Relaxed structures: Fd-3m MgCu2(100) on Pnma Ni2Si(001)

3 cells of MgCu2(100) on 4 of Ni2Si(001), with [011] along [100]; the film is strained by +0.5% and +0.1% in the plane and −0.2% along its normal. The learned potential PET-MAD placed the film on the substrate, for up to three pairs of terminations. DFT then relaxed up to 6 Å on each side of the interface, with the rest of the substrate held and the rest of the film rigid, and the same atoms of each slab alone.

The interface (42 Cu, 21 Mg, 64 Ni and 32 Si atoms), relaxed in r2SCAN+rVV10:
159
Lattice="0 4.9128 0 -14.7919 0 0 0 0 38.4" pbc="T T F"
Ni -13.869 4.707 6.631
Ni -10.171 4.707 6.631
Ni -6.473 4.707 6.631
Ni -2.775 4.707 6.631
Si -12.019 0.964 7.114
Si -8.322 0.964 7.114
Si -4.623 0.964 7.114
Si -0.926 0.964 7.114
Ni -12.021 3.278 7.493
Ni -8.323 3.278 7.493
Ni -4.625 3.278 7.493
Ni -0.927 3.278 7.493
Ni -13.869 1.688 8.288
Ni -10.171 1.688 8.288
Ni -6.473 1.688 8.288
Ni -2.775 1.688 8.288
Si -13.868 3.917 8.713
Si -10.17 3.917 8.713
Si -6.472 3.917 8.713
Si -2.774 3.917 8.713
Ni -12.021 0.258 9.402
Ni -8.323 0.258 9.402
Ni -4.625 0.258 9.402
Ni -0.927 0.258 9.402
Ni -12.019 2.707 9.955
Ni -8.322 2.707 9.955
Ni -4.624 2.707 9.955
Ni -0.926 2.707 9.955
Si -13.868 1.476 10.593
Si -10.17 1.476 10.593
Si -6.472 1.476 10.593
Si -2.774 1.476 10.593
Ni -13.869 4.104 10.986
Ni -10.171 4.104 10.986
Ni -6.473 4.104 10.986
Ni -2.775 4.104 10.986
Ni -12.018 0.84 11.82
Ni -8.32 0.84 11.82
Ni -4.622 0.84 11.82
Ni -0.924 0.84 11.82
Si -12.018 3.483 12.2
Si -8.32 3.483 12.2
Si -4.622 3.483 12.2
Si -0.924 3.483 12.2
Ni -13.867 2.246 12.846
Ni -10.169 2.246 12.846
Ni -6.471 2.246 12.846
Ni -2.773 2.246 12.846
Ni -13.867 4.702 13.454
Ni -10.169 4.702 13.454
Ni -6.471 4.702 13.454
Ni -2.773 4.702 13.454
Si -12.018 1.026 14.101
Si -8.32 1.026 14.101
Si -4.622 1.026 14.101
Si -0.924 1.026 14.101
Ni -12.011 3.298 14.469
Ni -8.305 3.302 14.482
Ni -4.636 3.302 14.481
Ni -0.93 3.298 14.469
Ni -13.867 1.637 15.264
Ni -10.16 1.625 15.312
Ni -2.78 1.626 15.309
Ni -6.471 1.611 15.353
Si -13.865 3.869 15.719
Si -10.155 3.873 15.716
Si -2.785 3.873 15.714
Si -6.47 3.884 15.774
Ni -12.01 0.208 16.28
Ni -0.929 0.208 16.282
Ni -8.32 0.218 16.359
Ni -4.62 0.218 16.355
Ni -12.03 2.67 16.948
Ni -8.291 2.68 16.947
Ni -4.644 2.68 16.946
Ni -0.906 2.67 16.948
Si -13.864 1.314 17.448
Si -10.158 1.428 17.578
Si -2.776 1.421 17.57
Si -6.467 1.445 17.696
Ni -13.864 4.06 18.019
Ni -10.177 4.062 17.998
Ni -2.754 4.063 17.995
Ni -6.467 4.086 18.132
Ni -12 0.758 18.713
Ni -0.932 0.76 18.718
Ni -8.351 0.874 18.849
Ni -4.58 0.865 18.843
Si -8.384 3.305 19.193
Si -4.548 3.31 19.191
Si -12.046 3.427 19.288
Si -0.885 3.421 19.289
Ni -13.859 2.084 19.534
Ni -10.32 2.174 19.805
Ni -2.619 2.174 19.783
Ni -6.458 2.234 20.025
Cu -10.138 4.695 20.486
Cu -2.749 4.697 20.485
Cu -0.198 0.144 20.899
Cu -12.659 0.17 20.916
Cu -7.627 4.75 20.867
Cu -5.237 4.76 20.89
Mg -8.695 2.26 21.699
Mg -4.188 2.271 21.707
Mg -13.82 2.567 21.876
Cu -11.16 1.197 22.423
Cu -1.7 1.198 22.401
Cu -11.279 3.638 22.422
Cu -1.584 3.639 22.416
Cu -6.441 1.093 22.59
Cu -6.44 3.549 22.592
Mg -13.83 0.04 23.43
Mg -8.883 4.771 23.375
Mg -3.979 4.777 23.376
Cu -12.554 2.412 24.23
Cu -10.112 2.397 24.227
Cu -2.752 2.394 24.219
Cu -0.31 2.412 24.224
Cu -7.663 2.35 24.298
Cu -5.205 2.351 24.297
Mg -6.431 4.825 25.122
Mg -11.344 4.852 25.07
Mg -1.52 4.852 25.067
Cu -13.828 1.159 25.991
Cu -8.897 1.159 25.991
Cu -3.967 1.159 25.991
Cu -13.828 3.615 25.991
Cu -8.897 3.615 25.991
Cu -3.967 3.615 25.991
Mg -11.363 2.386 26.833
Mg -6.433 2.386 26.833
Mg -1.502 2.386 26.833
Cu -12.591 4.843 27.695
Cu -10.132 4.843 27.696
Cu -7.66 4.843 27.695
Cu -5.202 4.843 27.696
Cu -2.729 4.843 27.695
Cu -0.271 4.843 27.696
Mg -13.828 2.385 28.541
Mg -8.898 2.385 28.541
Mg -3.967 2.385 28.541
Cu -11.366 1.159 29.417
Cu -6.435 1.159 29.417
Cu -1.504 1.159 29.417
Cu -11.363 3.613 29.414
Cu -6.433 3.613 29.414
Cu -1.502 3.613 29.414
Mg -13.83 4.842 30.248
Mg -8.9 4.842 30.248
Mg -3.969 4.842 30.248
Cu -12.614 2.388 31.118
Cu -10.112 2.39 31.116
Cu -7.683 2.388 31.118
Cu -5.181 2.39 31.116
Cu -2.753 2.388 31.118
Cu -0.25 2.39 31.116
Mg -11.368 4.842 31.882
Mg -6.437 4.842 31.882
Mg -1.506 4.842 31.882

The strained slab of Fd-3m MgCu2(100) alone (42 Cu and 21 Mg atoms), relaxed in r2SCAN+rVV10:
63
Lattice="0 4.9128 0 -14.7919 0 0 0 0 24" pbc="T T F"
Cu -12.63 4.863 6.513
Cu -10.074 4.863 6.513
Cu -7.699 4.863 6.513
Cu -5.144 4.863 6.513
Cu -2.768 4.863 6.513
Cu -0.213 4.863 6.513
Mg -13.817 2.407 7.07
Mg -8.887 2.407 7.07
Mg -3.956 2.407 7.07
Cu -11.352 1.193 8.104
Cu -6.421 1.193 8.104
Cu -1.491 1.193 8.104
Cu -11.352 3.62 8.104
Cu -6.421 3.62 8.104
Cu -1.491 3.62 8.104
Mg -13.817 4.863 8.957
Mg -8.887 4.863 8.957
Mg -3.956 4.863 8.957
Cu -12.588 2.406 9.82
Cu -10.117 2.406 9.821
Cu -7.657 2.406 9.82
Cu -5.186 2.406 9.821
Cu -2.726 2.406 9.82
Cu -0.256 2.406 9.821
Mg -11.352 4.863 10.674
Mg -6.421 4.863 10.674
Mg -1.491 4.863 10.674
Cu -13.817 1.179 11.562
Cu -8.887 1.179 11.562
Cu -3.956 1.179 11.562
Cu -13.817 3.635 11.562
Cu -8.887 3.635 11.562
Cu -3.956 3.635 11.562
Mg -11.353 2.406 12.404
Mg -6.422 2.406 12.404
Mg -1.492 2.406 12.404
Cu -12.58 4.863 13.266
Cu -10.122 4.862 13.267
Cu -7.65 4.863 13.266
Cu -5.191 4.862 13.267
Cu -2.719 4.863 13.266
Cu -0.261 4.862 13.267
Mg -13.818 2.405 14.112
Mg -8.887 2.405 14.112
Mg -3.956 2.405 14.112
Cu -11.355 1.178 14.989
Cu -6.425 1.178 14.989
Cu -1.494 1.178 14.989
Cu -11.353 3.633 14.986
Cu -6.422 3.633 14.986
Cu -1.492 3.633 14.986
Mg -13.82 4.862 15.819
Mg -8.889 4.862 15.819
Mg -3.959 4.862 15.819
Cu -12.603 2.408 16.689
Cu -10.101 2.41 16.687
Cu -7.673 2.408 16.689
Cu -5.17 2.41 16.687
Cu -2.742 2.408 16.689
Cu -0.24 2.41 16.687
Mg -11.357 4.862 17.453
Mg -6.426 4.862 17.453
Mg -1.496 4.862 17.453

The interface (42 Cu, 21 Mg, 64 Ni and 32 Si atoms), relaxed in r2SCAN+rVV10:
159
Lattice="0 4.9128 0 -14.7919 0 0 0 0 38.4" pbc="T T F"
Ni -13.867 1.605 6.782
Ni -10.169 1.605 6.782
Ni -6.471 1.605 6.782
Ni -2.773 1.605 6.782
Si -13.867 3.96 6.992
Si -10.169 3.96 6.992
Si -6.471 3.96 6.992
Si -2.773 3.96 6.992
Ni -12.019 0.251 7.721
Ni -8.322 0.251 7.721
Ni -4.624 0.251 7.721
Ni -0.926 0.251 7.721
Ni -12.019 2.745 8.085
Ni -8.321 2.745 8.085
Ni -4.623 2.745 8.085
Ni -0.925 2.745 8.085
Si -13.866 1.534 8.951
Si -10.168 1.534 8.951
Si -6.47 1.534 8.951
Si -2.772 1.534 8.951
Ni -13.868 4.099 9.291
Ni -10.17 4.099 9.291
Ni -6.472 4.099 9.291
Ni -2.774 4.099 9.291
Ni -12.017 0.856 10.123
Ni -8.319 0.856 10.123
Ni -4.621 0.856 10.123
Ni -0.923 0.856 10.123
Si -12.017 3.449 10.454
Si -8.319 3.449 10.454
Si -4.621 3.449 10.454
Si -0.923 3.449 10.454
Ni -13.867 2.253 11.176
Ni -10.169 2.253 11.176
Ni -6.471 2.253 11.176
Ni -2.773 2.253 11.176
Ni -13.867 4.702 11.738
Ni -10.169 4.702 11.738
Ni -6.471 4.702 11.738
Ni -2.773 4.702 11.738
Si -12.018 1.026 12.385
Si -8.32 1.026 12.385
Si -4.622 1.026 12.385
Si -0.924 1.026 12.385
Ni -12.018 3.296 12.765
Ni -8.32 3.296 12.765
Ni -4.622 3.296 12.765
Ni -0.924 3.296 12.765
Ni -13.867 1.616 13.602
Ni -10.169 1.616 13.602
Ni -6.471 1.616 13.602
Ni -2.773 1.616 13.602
Si -13.867 3.886 13.982
Si -10.169 3.886 13.982
Si -6.471 3.886 13.982
Si -2.773 3.886 13.982
Ni -12.004 0.202 14.6
Ni -4.635 0.223 14.645
Ni -0.933 0.197 14.585
Ni -8.31 0.22 14.653
Ni -11.967 2.658 15.225
Ni -0.953 2.652 15.197
Ni -8.29 2.678 15.278
Ni -4.664 2.679 15.272
Si -13.851 1.36 15.803
Si -10.115 1.428 15.897
Si -6.473 1.423 15.936
Si -2.828 1.448 15.884
Ni -13.844 4.027 16.16
Ni -10.122 4.07 16.312
Ni -2.836 4.074 16.273
Ni -6.465 4.081 16.354
Ni -11.969 0.834 17.039
Ni -0.967 0.836 16.983
Ni -8.303 0.814 17.188
Ni -4.623 0.835 17.177
Si -0.953 3.477 17.379
Si -11.983 3.452 17.485
Si -8.308 3.462 17.591
Si -4.623 3.465 17.605
Ni -13.886 2.223 17.892
Ni -10.178 2.185 18.202
Ni -6.467 2.221 18.244
Ni -2.704 2.193 18.203
Ni -13.882 4.767 18.387
Ni -2.587 4.668 18.736
Ni -10.424 4.666 18.858
Ni -6.435 4.718 18.958
Si -0.727 1.038 19.252
Si -12.274 1.1 19.306
Si -8.484 0.977 19.522
Si -4.426 0.981 19.495
Ni -0.486 3.311 19.597
Ni -12.699 3.323 19.71
Ni -8.526 3.297 19.822
Ni -4.297 3.276 19.84
Mg -6.408 2.405 20.823
Mg -10.749 2.502 20.84
Mg -2.149 2.269 20.919
Cu -2.717 4.704 21.312
Cu -12.415 0.049 21.44
Cu -0.183 0.005 21.377
Cu -9.916 4.893 21.405
Cu -7.53 4.85 21.471
Cu -5.128 4.873 21.52
Mg -13.789 2.463 22.029
Mg -8.67 2.446 22.557
Mg -4.148 2.472 22.6
Cu -11.206 1.234 23.222
Cu -1.465 1.155 23.204
Cu -1.434 3.642 23.174
Cu -11.241 3.711 23.228
Cu -6.376 1.185 23.311
Cu -6.378 3.702 23.336
Mg -13.74 0.012 23.953
Mg -3.866 0.002 24.116
Mg -8.826 4.91 24.126
Cu -0.173 2.439 24.919
Cu -12.527 2.455 24.931
Cu -7.586 2.441 25.033
Cu -5.138 2.443 25.043
Cu -2.646 2.441 24.956
Cu -10.061 2.463 24.989
Mg -11.32 4.912 25.805
Mg -1.38 4.897 25.793
Mg -6.35 4.906 25.858
Cu -13.747 1.22 26.713
Cu -8.816 1.22 26.713
Cu -3.885 1.22 26.713
Cu -13.747 3.676 26.713
Cu -8.816 3.676 26.713
Cu -3.885 3.676 26.713
Mg -11.281 2.448 27.55
Mg -6.35 2.448 27.55
Mg -1.419 2.448 27.55
Cu -12.514 4.904 28.424
Cu -10.045 4.905 28.425
Cu -7.584 4.904 28.424
Cu -5.115 4.905 28.425
Cu -2.653 4.904 28.424
Cu -0.184 4.905 28.425
Mg -13.746 2.446 29.257
Mg -8.815 2.446 29.257
Mg -3.884 2.446 29.257
Cu -11.282 1.216 30.123
Cu -6.351 1.216 30.123
Cu -1.421 1.216 30.123
Cu -11.281 3.682 30.123
Cu -6.351 3.682 30.123
Cu -1.42 3.682 30.123
Mg -13.743 4.905 31.06
Mg -8.812 4.905 31.06
Mg -3.882 4.905 31.06
Cu -12.561 2.45 31.723
Cu -9.997 2.449 31.72
Cu -7.63 2.45 31.723
Cu -5.066 2.449 31.72
Cu -2.699 2.45 31.723
Cu -0.136 2.449 31.72

The strained slab of Fd-3m MgCu2(100) alone (42 Cu and 21 Mg atoms), relaxed in r2SCAN+rVV10:
63
Lattice="0 4.9128 0 -14.7919 0 0 0 0 24" pbc="T T F"
Mg -11.266 2.451 6.5
Mg -6.334 2.452 6.5
Mg -1.406 2.451 6.5
Cu -12.525 4.909 7.277
Cu -10.007 4.909 7.277
Cu -7.594 4.909 7.277
Cu -5.076 4.909 7.277
Cu -2.663 4.91 7.277
Cu -0.146 4.909 7.276
Mg -13.732 2.451 8.128
Mg -8.8 2.451 8.128
Mg -3.869 2.452 8.13
Cu -11.265 1.227 8.979
Cu -6.334 1.227 8.98
Cu -1.403 1.227 8.98
Cu -11.266 3.677 8.978
Cu -6.334 3.677 8.979
Cu -1.404 3.677 8.978
Mg -13.73 4.908 9.85
Mg -8.8 4.908 9.85
Mg -3.869 4.908 9.851
Cu -12.498 2.453 10.713
Cu -10.031 2.453 10.713
Cu -7.568 2.453 10.713
Cu -5.1 2.453 10.713
Cu -2.637 2.453 10.713
Cu -0.17 2.453 10.713
Mg -11.265 4.909 11.566
Mg -6.334 4.909 11.566
Mg -1.403 4.909 11.566
Cu -13.73 1.225 12.445
Cu -8.799 1.225 12.445
Cu -3.869 1.225 12.445
Cu -13.73 3.681 12.445
Cu -8.799 3.681 12.445
Cu -3.869 3.681 12.445
Mg -11.264 2.453 13.282
Mg -6.333 2.453 13.282
Mg -1.402 2.453 13.282
Cu -12.498 4.909 14.156
Cu -10.028 4.909 14.158
Cu -7.567 4.909 14.156
Cu -5.098 4.909 14.158
Cu -2.636 4.909 14.156
Cu -0.167 4.909 14.158
Mg -13.729 2.451 14.99
Mg -8.798 2.451 14.99
Mg -3.868 2.451 14.99
Cu -11.265 1.221 15.855
Cu -6.335 1.221 15.855
Cu -1.404 1.221 15.855
Cu -11.265 3.687 15.855
Cu -6.334 3.687 15.855
Cu -1.403 3.687 15.855
Mg -13.726 4.91 16.792
Mg -8.796 4.91 16.792
Mg -3.865 4.91 16.792
Cu -12.544 2.454 17.455
Cu -9.98 2.453 17.452
Cu -7.613 2.454 17.455
Cu -5.05 2.453 17.452
Cu -2.683 2.454 17.455
Cu -0.119 2.453 17.452

The interface (42 Cu, 21 Mg, 64 Ni and 32 Si atoms), relaxed in r2SCAN+rVV10:
159
Lattice="0 4.9128 0 -14.7919 0 0 0 0 38.4" pbc="T T F"
Ni -13.867 1.605 6.561
Ni -10.169 1.605 6.561
Ni -6.471 1.605 6.561
Ni -2.773 1.605 6.561
Si -13.867 3.96 6.77
Si -10.169 3.96 6.77
Si -6.471 3.96 6.77
Si -2.773 3.96 6.77
Ni -12.019 0.251 7.5
Ni -8.322 0.251 7.5
Ni -4.624 0.251 7.5
Ni -0.926 0.251 7.5
Ni -12.019 2.745 7.863
Ni -8.321 2.745 7.863
Ni -4.623 2.745 7.863
Ni -0.925 2.745 7.863
Si -13.866 1.534 8.729
Si -10.168 1.534 8.729
Si -6.47 1.534 8.729
Si -2.772 1.534 8.729
Ni -13.868 4.099 9.069
Ni -10.17 4.099 9.069
Ni -6.472 4.099 9.069
Ni -2.774 4.099 9.069
Ni -12.017 0.856 9.901
Ni -8.319 0.856 9.901
Ni -4.621 0.856 9.901
Ni -0.923 0.856 9.901
Si -12.017 3.449 10.232
Si -8.319 3.449 10.232
Si -4.621 3.449 10.232
Si -0.923 3.449 10.232
Ni -13.867 2.253 10.954
Ni -10.169 2.253 10.954
Ni -6.471 2.253 10.954
Ni -2.773 2.253 10.954
Ni -13.867 4.702 11.516
Ni -10.169 4.702 11.516
Ni -6.471 4.702 11.516
Ni -2.773 4.702 11.516
Si -12.018 1.026 12.163
Si -8.32 1.026 12.163
Si -4.622 1.026 12.163
Si -0.924 1.026 12.163
Ni -12.018 3.296 12.543
Ni -8.32 3.296 12.543
Ni -4.622 3.296 12.543
Ni -0.924 3.296 12.543
Ni -13.867 1.616 13.38
Ni -10.169 1.616 13.38
Ni -6.471 1.616 13.38
Ni -2.773 1.616 13.38
Si -13.867 3.886 13.76
Si -10.169 3.886 13.76
Si -6.471 3.886 13.76
Si -2.773 3.886 13.76
Ni -12.023 0.215 14.397
Ni -8.316 0.215 14.397
Ni -4.617 0.215 14.4
Ni -0.93 0.215 14.4
Ni -12.022 2.665 14.99
Ni -8.319 2.665 14.99
Ni -4.602 2.669 15.033
Ni -0.947 2.669 15.034
Si -13.879 1.405 15.656
Si -6.462 1.405 15.656
Si -10.171 1.487 15.679
Si -2.775 1.454 15.691
Ni -13.896 4.046 16.006
Ni -6.446 4.046 16.006
Ni -10.171 4.11 16.035
Ni -2.775 4.075 16.102
Ni -11.991 0.85 16.864
Ni -4.589 0.828 16.878
Ni -0.96 0.828 16.878
Ni -8.351 0.85 16.864
Si -12.001 3.461 17.184
Si -8.342 3.462 17.183
Si -4.59 3.462 17.346
Si -0.961 3.462 17.346
Ni -13.862 2.195 17.869
Ni -6.482 2.196 17.866
Ni -10.171 2.233 18.037
Ni -2.775 2.184 18.127
Ni -13.858 4.704 18.32
Ni -6.486 4.705 18.319
Ni -10.172 4.707 18.561
Ni -2.779 4.643 18.688
Si -4.73 1.017 19.155
Si -0.824 1.014 19.157
Si -12.072 1.062 19.16
Si -8.272 1.06 19.161
Ni -12.187 3.301 19.384
Ni -8.154 3.3 19.383
Ni -4.957 3.197 19.578
Ni -0.603 3.195 19.577
Cu -13.827 4.744 20.779
Cu -6.531 4.744 20.779
Cu -11.383 4.801 21.026
Cu -8.979 4.796 21.021
Cu -3.957 4.833 20.996
Cu -1.611 4.831 20.994
Mg -2.782 2.39 21.096
Mg -12.678 2.306 21.702
Mg -7.689 2.304 21.705
Cu -5.26 3.524 22.537
Cu -0.31 3.526 22.538
Cu -5.298 1.086 22.593
Cu -0.273 1.088 22.591
Cu -10.179 1.077 22.734
Cu -10.182 3.537 22.675
Mg -2.785 4.81 23.409
Mg -12.672 4.772 23.451
Mg -7.692 4.771 23.45
Cu -13.884 2.334 24.314
Cu -6.48 2.334 24.313
Cu -4.022 2.334 24.298
Cu -1.55 2.334 24.297
Cu -11.425 2.331 24.353
Cu -8.94 2.331 24.354
Mg -5.239 4.779 25.149
Mg -0.333 4.779 25.149
Mg -10.182 4.778 25.207
Cu -12.647 1.098 26.057
Cu -7.717 1.098 26.057
Cu -2.786 1.098 26.057
Cu -12.647 3.554 26.057
Cu -7.717 3.554 26.057
Cu -2.786 3.554 26.057
Mg -10.183 2.325 26.899
Mg -5.252 2.325 26.899
Mg -0.321 2.325 26.899
Cu -13.882 4.782 27.762
Cu -11.41 4.782 27.761
Cu -8.952 4.782 27.762
Cu -6.479 4.782 27.761
Cu -4.021 4.782 27.762
Cu -1.549 4.782 27.761
Mg -12.648 2.325 28.607
Mg -7.717 2.325 28.607
Mg -2.786 2.325 28.607
Cu -10.185 1.098 29.483
Cu -5.254 1.098 29.483
Cu -0.324 1.098 29.483
Cu -10.183 3.552 29.481
Cu -5.252 3.552 29.481
Cu -0.321 3.552 29.481
Mg -12.65 4.781 30.314
Mg -7.719 4.781 30.314
Mg -2.789 4.781 30.314
Cu -13.862 2.329 31.182
Cu -11.433 2.328 31.184
Cu -8.931 2.329 31.182
Cu -6.503 2.328 31.184
Cu -4 2.329 31.182
Cu -1.572 2.328 31.184
Mg -10.187 4.781 31.948
Mg -5.256 4.781 31.948
Mg -0.326 4.781 31.948
